Relaxed structures: Fm-3m ScS(100) on Fm-3m Ac(100)

5 cells of ScS(100) on 4 of Ac(100), with [031] along [011]; the film is strained by −2.8% and −2.8% in the plane and +0.9% along its normal. The learned potential PET-MAD placed the film on the substrate, for up to three pairs of terminations. DFT then relaxed up to 6 Å on each side of the interface, with the rest of the substrate held and the rest of the film rigid, and the same atoms of each slab alone.

The interface (20 Ac, 25 S and 25 Sc atoms), relaxed in r2SCAN+rVV10:
70
Lattice="8.0005 0 0 0 8.0005 0 0 0 38.4" pbc="T T F"
Ac 3.998 0.007 6.933
Ac 7.998 0.007 6.933
Ac 3.998 4.007 6.933
Ac 7.998 4.007 6.933
Ac 2.001 2.006 9.539
Ac 6.001 2.006 9.539
Ac 2.001 6.006 9.539
Ac 6.001 6.006 9.539
Ac 0 0 12.223
Ac 4 0 12.223
Ac 0 4 12.223
Ac 4 4 12.223
Ac 5.988 2.007 14.883
Ac 2.009 5.964 14.884
Ac 6.012 5.995 14.94
Ac 1.999 1.964 15.014
Ac 4.407 0.349 17.891
Ac 7.609 3.51 17.919
Ac 3.579 4.308 17.906
Ac 0.478 7.539 17.925
S 6.015 5.835 20.694
S 4.412 1.027 20.849
S 7.621 2.655 20.842
S 2.829 4.241 20.85
S 1.2 7.45 20.859
Sc 2.018 1.847 21.033
Sc 6.802 0.253 21.114
Sc 5.222 3.423 21.108
Sc 0.432 5.054 21.115
Sc 3.599 6.636 21.108
Sc 6.016 5.833 23.426
Sc 4.414 1.029 23.474
Sc 7.617 2.644 23.469
Sc 2.823 4.235 23.474
Sc 1.207 7.438 23.475
S 6.813 0.235 23.608
S 2.015 1.836 23.575
S 5.218 3.435 23.606
S 0.416 5.038 23.609
S 3.616 6.634 23.605
Sc 6.816 0.232 26.186
S 4.416 1.032 26.186
Sc 2.016 1.832 26.186
S 7.616 2.632 26.186
Sc 5.216 3.432 26.186
S 2.816 4.232 26.186
Sc 0.415 5.032 26.186
S 6.016 5.832 26.186
Sc 3.616 6.632 26.186
S 1.216 7.432 26.186
S 6.814 0.225 28.737
S 2.014 1.825 28.737
S 5.214 3.426 28.737
S 0.414 5.026 28.737
S 3.614 6.626 28.737
Sc 4.416 1.025 28.852
Sc 7.616 2.625 28.852
Sc 2.816 4.226 28.852
Sc 6.016 5.826 28.852
Sc 1.215 7.426 28.852
Sc 6.816 0.226 31.205
Sc 2.015 1.826 31.205
Sc 5.216 3.426 31.205
Sc 0.415 5.026 31.205
Sc 3.615 6.627 31.205
S 4.415 1.026 31.568
S 7.615 2.626 31.568
S 2.815 4.226 31.568
S 6.015 5.826 31.568
S 1.215 7.426 31.568

The strained slab of Fm-3m ScS(100) alone (25 S and 25 Sc atoms), relaxed in r2SCAN+rVV10:
50
Lattice="8.0005 0 0 0 8.0005 0 0 0 24" pbc="T T F"
S 4.422 0.983 6.589
S 7.622 2.583 6.589
S 2.822 4.183 6.589
S 6.022 5.783 6.589
S 1.222 7.383 6.589
Sc 6.822 0.183 6.957
Sc 2.022 1.783 6.957
Sc 5.222 3.383 6.957
Sc 0.422 4.983 6.957
Sc 3.622 6.583 6.957
Sc 4.422 0.984 9.292
Sc 7.622 2.584 9.292
Sc 2.822 4.184 9.292
Sc 6.022 5.784 9.292
Sc 1.222 7.384 9.292
S 6.822 0.184 9.436
S 2.022 1.784 9.436
S 5.222 3.384 9.436
S 0.422 4.984 9.436
S 3.622 6.584 9.436
Sc 6.822 0.187 12.005
S 4.422 0.987 12.005
Sc 2.022 1.787 12.005
S 7.622 2.587 12.005
Sc 5.222 3.387 12.005
S 2.822 4.187 12.005
Sc 0.422 4.987 12.005
S 6.022 5.787 12.005
Sc 3.622 6.587 12.005
S 1.222 7.387 12.005
S 6.82 0.18 14.555
S 2.02 1.781 14.555
S 5.22 3.381 14.555
S 0.42 4.981 14.555
S 3.62 6.581 14.555
Sc 4.422 0.98 14.671
Sc 7.622 2.58 14.671
Sc 2.822 4.181 14.671
Sc 6.022 5.781 14.671
Sc 1.222 7.381 14.671
Sc 6.822 0.181 17.023
Sc 2.022 1.781 17.023
Sc 5.222 3.381 17.023
Sc 0.422 4.981 17.023
Sc 3.622 6.582 17.023
S 4.421 0.981 17.387
S 7.621 2.581 17.387
S 2.821 4.181 17.387
S 6.021 5.781 17.387
S 1.221 7.381 17.387
